Relaxed structures: P63/mmc AlTi4N3(0001) on Pm-3m MgAu(111)

7 cells of AlTi4N3(0001) on 3 of MgAu(111), with [1-540] along [1-21]; the film is strained by +1.1% and +1.1% in the plane and −0.6% along its normal. The learned potential PET-MAD placed the film on the substrate, for up to three pairs of terminations. DFT then relaxed up to 6 Å on each side of the interface, with the rest of the substrate held and the rest of the film rigid, and the same atoms of each slab alone.

The interface (7 Al, 21 Au, 21 Mg, 21 N and 28 Ti atoms), relaxed in r2SCAN+rVV10:
98
Lattice="0 7.969 0 -6.9013 -3.9845 0 0 0 38.4" pbc="T T F"
Mg -2.301 -1.329 7.483
Mg -4.601 2.656 7.483
Mg -0.001 2.656 7.483
Au -6.899 1.327 8.345
Au -2.298 1.327 8.345
Au -4.599 5.312 8.345
Mg -4.601 0 9.234
Mg -0.001 0 9.234
Mg -2.301 3.984 9.234
Au -2.302 -1.33 10.274
Au -4.602 2.655 10.274
Au -0.002 2.655 10.274
Mg -6.9 1.327 11.156
Mg -2.299 1.327 11.156
Mg -4.6 5.312 11.156
Au -4.602 -0.001 12.088
Au -0.001 -0.001 12.088
Au -2.302 3.983 12.088
Mg -2.3 -1.328 13.048
Mg -4.601 2.656 13.048
Mg 0 2.656 13.048
Au -4.601 -2.656 13.987
Au -2.3 1.328 13.987
Au 0 5.313 13.987
Mg -0.006 0.008 14.809
Mg -4.611 0.008 14.949
Mg -2.308 3.993 14.874
Au -0.066 2.624 15.944
Au -4.637 2.735 15.926
Au -2.264 6.65 15.949
Mg -4.575 -2.481 16.847
Mg -6.806 1.22 16.844
Mg -2.465 1.311 16.848
Au -0.002 0 17.442
Au -2.317 3.993 17.55
Mg -6.681 -1.782 18.979
Mg -2.048 -0.893 18.97
Mg -5.117 2.677 18.976
Au -4.617 0 19.35
Au -2.453 1.994 19.526
Au -0.492 4.885 19.52
Au -3.988 5.1 19.521
Ti -0.009 0.004 21.526
Ti -4.954 -1.693 21.665
Ti -2.964 0.564 21.657
Ti -5.911 1.161 21.661
Ti -0.993 2.868 21.672
Ti -3.956 3.421 21.69
Ti -1.993 5.717 21.677
N -1.306 1.146 22.741
N -2.308 4.002 22.745
N -0.337 6.293 22.746
N -3.305 -1.127 22.769
N -6.254 -0.542 22.767
N -4.27 1.714 22.767
N -5.284 4.563 22.75
Ti -6.577 -2.273 23.954
Ti -1.648 -0.548 23.957
Ti -4.609 0.017 23.971
Ti -2.641 2.303 23.968
Ti -5.607 2.866 23.96
Ti -0.68 4.563 23.966
Ti -3.616 5.135 23.974
N -4.942 -1.692 25.215
N -0.006 0.016 25.207
N -2.959 0.584 25.215
N -5.921 1.158 25.215
N -0.989 2.862 25.215
N -3.953 3.43 25.218
N -1.976 5.713 25.217
Ti -3.287 -1.118 26.448
Ti -6.244 -0.548 26.448
Ti -1.315 1.159 26.448
Ti -4.272 1.728 26.448
Ti -2.301 4.005 26.448
Ti -5.258 4.574 26.448
Ti -0.329 6.282 26.448
N -6.571 -2.256 27.635
N -1.642 -0.548 27.635
N -4.599 0.021 27.635
N -2.628 2.298 27.635
N -5.585 2.867 27.635
N -0.656 4.575 27.635
N -3.614 5.144 27.635
Ti -6.901 -3.963 28.775
Ti -4.929 -1.686 28.775
Ti -2.957 0.591 28.775
Ti -5.915 1.16 28.775
Ti -0.985 2.867 28.775
Ti -3.943 3.436 28.775
Ti -1.971 5.713 28.775
Al -3.285 -1.12 30.988
Al -6.242 -0.55 30.988
Al -1.313 1.157 30.988
Al -4.271 1.726 30.988
Al -2.299 4.003 30.988
Al -5.256 4.572 30.988
Al -0.327 6.28 30.988

The strained slab of P63/mmc AlTi4N3(0001) alone (7 Al, 21 N and 28 Ti atoms), relaxed in r2SCAN+rVV10:
56
Lattice="0 7.969 0 -6.9013 -3.9845 0 0 0 22.4" pbc="T T F"
Ti -4.935 -1.688 6.538
Ti -0.006 0.019 6.538
Ti -2.963 0.588 6.538
Ti -5.921 1.158 6.538
Ti -0.992 2.865 6.538
Ti -3.949 3.435 6.538
Ti -1.978 5.711 6.538
N -3.293 -1.124 7.637
N -6.251 -0.554 7.637
N -1.321 1.153 7.637
N -4.279 1.722 7.637
N -2.307 3.999 7.637
N -5.265 4.569 7.637
N -0.335 6.276 7.637
Ti -6.582 -2.264 8.845
Ti -1.652 -0.557 8.845
Ti -4.61 0.012 8.845
Ti -2.638 2.289 8.845
Ti -5.596 2.859 8.845
Ti -0.666 4.566 8.845
Ti -3.624 5.135 8.845
N -4.936 -1.696 10.1
N -0.006 0.012 10.1
N -2.964 0.581 10.1
N -5.922 1.15 10.1
N -0.992 2.858 10.1
N -3.95 3.427 10.1
N -1.978 5.704 10.1
Ti -3.286 -1.126 11.328
Ti -6.244 -0.557 11.328
Ti -1.314 1.151 11.328
Ti -4.272 1.72 11.328
Ti -2.3 3.997 11.328
Ti -5.258 4.566 11.328
Ti -0.328 6.274 11.328
N -6.571 -2.264 12.516
N -1.641 -0.557 12.516
N -4.599 0.013 12.516
N -2.627 2.289 12.516
N -5.585 2.859 12.516
N -0.655 4.566 12.516
N -3.613 5.135 12.516
Ti -6.9 -3.972 13.656
Ti -4.928 -1.695 13.656
Ti -2.956 0.582 13.656
Ti -5.914 1.151 13.656
Ti -0.985 2.859 13.656
Ti -3.942 3.428 13.656
Ti -1.97 5.705 13.656
Al -3.284 -1.128 15.869
Al -6.242 -0.559 15.869
Al -1.312 1.149 15.869
Al -4.27 1.718 15.869
Al -2.298 3.995 15.869
Al -5.256 4.564 15.869
Al -0.326 6.272 15.869

The interface (7 Al, 21 Au, 21 Mg, 21 N and 28 Ti atoms), relaxed in r2SCAN+rVV10:
98
Lattice="0 7.969 0 -6.9013 -3.9845 0 0 0 38.4" pbc="T T F"
Au -6.9 1.326 7.572
Au -2.299 1.326 7.572
Au -4.6 5.311 7.572
Mg -4.6 -0.001 8.189
Mg -6.9 3.984 8.189
Mg -2.299 3.984 8.189
Au -2.3 -1.328 9.045
Au -4.6 2.657 9.045
Au 0.001 2.657 9.045
Mg -4.601 -2.656 10.177
Mg -2.3 1.328 10.177
Mg 0 5.313 10.177
Au -4.601 -0.001 11.053
Au 0 -0.001 11.053
Au -2.3 3.984 11.053
Mg -6.9 -1.328 11.951
Mg -2.3 -1.328 11.951
Mg -4.6 2.656 11.951
Au -4.601 -2.656 12.925
Au -2.3 1.328 12.925
Au 0 5.313 12.925
Mg -4.601 0 13.864
Mg 0 0 13.864
Mg -2.3 3.984 13.864
Au -6.866 -1.361 14.599
Au -4.599 2.658 14.916
Au -2.291 6.63 14.944
Mg -6.894 1.292 15.846
Mg -4.633 -2.648 15.86
Mg -2.284 1.344 15.864
Au -4.516 0.024 16.63
Au -2.399 4.053 16.642
Au -0.012 7.867 16.638
Mg -0.024 2.67 17.189
Mg -4.612 2.643 17.827
Mg -2.309 -1.33 17.978
Mg -5.146 -0.364 19.18
Mg -0.064 0.647 19.188
Mg -1.741 3.702 19.188
Au -2.804 1.111 19.257
Au -6.862 1.861 19.265
Au -4.183 4.994 19.258
Ti -4.597 2.658 21.395
Ti -5.581 -2.44 21.557
Ti -3.601 -0.197 21.553
Ti -6.602 0.368 21.558
Ti -1.618 2.075 21.554
Ti -2.624 4.947 21.561
Ti -0.667 7.202 21.571
N -4.921 0.961 22.605
N -2.964 3.229 22.61
N -5.905 3.791 22.61
N -3.942 -1.889 22.658
N -6.897 -1.322 22.669
N -1.966 0.386 22.659
N -0.981 5.503 22.666
Ti -3.294 1.537 23.825
Ti -6.225 2.097 23.831
Ti -4.277 4.355 23.829
Ti -2.297 -1.325 23.868
Ti -5.255 -0.747 23.855
Ti -0.324 0.955 23.857
Ti -1.317 3.799 23.859
N -5.573 -2.46 25.096
N -3.608 -0.175 25.099
N -6.566 0.389 25.099
N -1.638 2.088 25.096
N -4.592 2.662 25.088
N -2.628 4.937 25.101
N -0.642 7.213 25.1
Ti -3.929 -1.887 26.33
Ti -6.886 -1.318 26.33
Ti -1.957 0.39 26.33
Ti -4.915 0.959 26.33
Ti -2.943 3.236 26.33
Ti -5.901 3.805 26.33
Ti -0.971 5.513 26.33
N -2.284 -1.318 27.518
N -5.242 -0.748 27.518
N -0.312 0.959 27.518
N -3.27 1.528 27.518
N -6.227 2.098 27.518
N -1.298 3.805 27.518
N -4.256 4.375 27.518
Ti -5.571 -2.456 28.658
Ti -3.599 -0.179 28.658
Ti -6.557 0.39 28.658
Ti -1.627 2.098 28.658
Ti -4.585 2.667 28.658
Ti -2.613 4.944 28.658
Ti -0.641 7.221 28.658
Al -3.927 -1.889 30.871
Al -6.885 -1.32 30.871
Al -1.955 0.388 30.871
Al -4.913 0.957 30.871
Al -2.941 3.234 30.871
Al -5.899 3.803 30.871
Al -0.969 5.511 30.871

The interface (7 Al, 21 Au, 21 Mg, 21 N and 28 Ti atoms), relaxed in r2SCAN+rVV10:
98
Lattice="0 7.969 0 -6.9013 -3.9845 0 0 0 38.4" pbc="T T F"
Mg -2.301 -1.329 7.643
Mg -4.601 2.656 7.643
Mg -0.001 2.656 7.643
Au -6.899 1.327 8.506
Au -2.298 1.327 8.506
Au -4.599 5.312 8.506
Mg -4.601 0 9.394
Mg -0.001 0 9.394
Mg -2.301 3.984 9.394
Au -2.302 -1.33 10.435
Au -4.602 2.655 10.435
Au -0.002 2.655 10.435
Mg -6.9 1.327 11.316
Mg -2.299 1.327 11.316
Mg -4.6 5.312 11.316
Au -4.602 -0.001 12.248
Au -0.001 -0.001 12.248
Au -2.302 3.983 12.248
Mg -2.3 -1.328 13.209
Mg -4.601 2.656 13.209
Mg 0 2.656 13.209
Au -4.601 -2.656 14.148
Au -2.3 1.328 14.148
Au 0 5.313 14.148
Mg -4.615 0.001 14.918
Mg -0.019 0.017 15.111
Mg -2.316 4.002 15.061
Au -2.387 -1.3 16.07
Au -4.625 2.631 16.069
Au -0.019 2.734 16.084
Mg -2.185 1.343 17.033
Mg -4.719 5.206 17.024
Mg -0.101 5.468 17.029
Au -4.623 0.009 17.502
Au -2.329 3.999 17.758
Mg -6.435 -1.214 19.032
Mg -2.649 -0.925 19.031
Mg -4.787 2.195 19.031
Au -0.019 0.019 19.633
Au -2.11 1.979 19.768
Au -4.158 4.826 19.752
Au -0.693 5.19 19.767
Al -2.324 3.992 21.584
Al -4.283 -1.599 21.713
Al -6.191 0.517 21.716
Al -3.402 1.121 21.718
Al -0.321 1.687 21.717
Al -5.319 3.441 21.721
Al -1.316 6.874 21.719
Ti -5.927 -1.139 23.884
Ti -2.966 -0.557 23.879
Ti -0.014 0.009 23.894
Ti -4.953 1.718 23.879
Ti -1.991 2.288 23.869
Ti -3.948 4.564 23.872
Ti -1.002 5.122 23.876
N -5.593 -2.842 25.026
N -4.612 0.008 25.027
N -1.658 0.582 25.024
N -6.589 2.281 25.026
N -3.628 2.854 25.016
N -0.67 3.421 25.017
N -2.639 5.699 25.016
Ti -4.282 -1.701 26.216
Ti -6.263 0.577 26.217
Ti -3.301 1.152 26.214
Ti -0.35 1.72 26.215
Ti -5.268 3.427 26.217
Ti -2.316 3.993 26.213
Ti -1.33 6.834 26.214
N -5.924 -1.132 27.459
N -2.966 -0.563 27.459
N -0.009 0.007 27.459
N -4.938 1.714 27.459
N -1.981 2.283 27.459
N -3.952 4.56 27.459
N -0.995 5.129 27.459
Ti -5.594 -2.836 28.688
Ti -4.609 0.01 28.688
Ti -1.651 0.58 28.688
Ti -6.58 2.287 28.688
Ti -3.623 2.856 28.688
Ti -0.665 3.426 28.688
Ti -2.637 5.702 28.688
N -4.28 -1.698 29.908
N -6.252 0.579 29.908
N -3.294 1.148 29.908
N -0.336 1.717 29.908
N -5.266 3.425 29.908
N -2.308 3.994 29.908
N -1.322 6.84 29.908
Ti -5.918 -1.132 31.018
Ti -2.961 -0.563 31.018
Ti -0.003 0.006 31.018
Ti -4.932 1.714 31.018
Ti -1.975 2.283 31.018
Ti -3.946 4.56 31.018
Ti -0.989 5.129 31.018

The strained slab of P63/mmc AlTi4N3(0001) alone (7 Al, 21 N and 28 Ti atoms), relaxed in r2SCAN+rVV10:
56
Lattice="0 7.969 0 -6.9013 -3.9845 0 0 0 22.4" pbc="T T F"
Al -4.271 -1.71 6.527
Al -6.242 0.566 6.527
Al -3.285 1.136 6.527
Al -0.327 1.705 6.527
Al -5.257 3.412 6.527
Al -2.299 3.982 6.527
Al -1.313 6.828 6.527
Ti -5.904 -1.135 8.725
Ti -2.947 -0.566 8.725
Ti -4.918 1.711 8.725
Ti -1.961 2.28 8.725
Ti -6.89 3.988 8.725
Ti -3.933 4.557 8.725
Ti -0.975 5.126 8.725
N -5.578 -2.848 9.876
N -4.592 -0.002 9.876
N -1.635 0.567 9.876
N -6.564 2.275 9.876
N -3.607 2.844 9.876
N -0.649 3.413 9.876
N -2.621 5.69 9.876
Ti -4.266 -1.701 11.076
Ti -6.237 0.576 11.076
Ti -3.28 1.145 11.076
Ti -0.322 1.714 11.076
Ti -5.252 3.422 11.076
Ti -2.294 3.991 11.076
Ti -1.308 6.837 11.076
N -5.906 -1.14 12.309
N -2.949 -0.571 12.309
N -4.921 1.706 12.309
N -1.963 2.275 12.309
N -6.892 3.983 12.309
N -3.935 4.552 12.309
N -0.977 5.122 12.309
Ti -5.577 -2.844 13.538
Ti -4.591 0.002 13.538
Ti -1.633 0.572 13.538
Ti -6.562 2.279 13.538
Ti -3.605 2.848 13.538
Ti -0.647 3.418 13.538
Ti -2.619 5.694 13.538
N -4.262 -1.706 14.758
N -6.234 0.571 14.758
N -3.276 1.14 14.758
N -0.319 1.709 14.758
N -5.248 3.417 14.758
N -2.29 3.986 14.758
N -1.304 6.832 14.758
Ti -5.9 -1.14 15.868
Ti -2.943 -0.571 15.868
Ti -4.915 1.706 15.868
Ti -1.957 2.275 15.868
Ti -6.886 3.983 15.868
Ti -3.929 4.552 15.868
Ti -0.971 5.121 15.868
